Relaxed crystal structures

Li2Ca3 (I4/mmm), relaxed in r2SCAN:
{"group": "I4/mmm", "cell": {"a": 3.875, "c": 23.158}, "sites": [["Ca", "2a", 0, 0, 0], ["Li", "4d", 0, 0.5, 0.25], ["Ca", "4e", 0, 0, 0.3748]]}

CaCd2Al2 (I4/mmm), relaxed in r2SCAN:
{"group": "I4/mmm", "cell": {"a": 4.205, "c": 12.684}, "sites": [["Ca", "2a", 0, 0, 0], ["Al", "4d", 0, 0.5, 0.25], ["Cd", "4e", 0, 0, 0.3911]]}

CaHg2Zn2 (I4/mmm), relaxed in r2SCAN:
{"group": "I4/mmm", "cell": {"a": 4.167, "c": 12.542}, "sites": [["Ca", "2a", 0, 0, 0], ["Zn", "4d", 0, 0.5, 0.25], ["Hg", "4e", 0, 0, 0.3867]]}

CaHg2Al2 (I4/mmm), no spin, relaxed in r2SCAN:
{"group": "I4/mmm", "cell": {"a": 4.248, "c": 12.242}, "sites": [["Ca", "2a", 0, 0, 0], ["Al", "4d", 0, 0.5, 0.25], ["Hg", "4e", 0, 0, 0.3862]]}

CaHg2Al2 (I4/mmm), relaxed in r2SCAN:
{"group": "I4/mmm", "cell": {"a": 4.248, "c": 12.242}, "sites": [["Ca", "2a", 0, 0, 0], ["Al", "4d", 0, 0.5, 0.25], ["Hg", "4e", 0, 0, 0.3862]]}

CaCr2P2 (I4/mmm), relaxed in r2SCAN:
{"group": "I4/mmm", "cell": {"a": 3.898, "c": 11.395}, "sites": [["Ca", "2a", 0, 0, 0], ["Cr", "4d", 0, 0.5, 0.25], ["P", "4e", 0, 0, 0.3692]]}
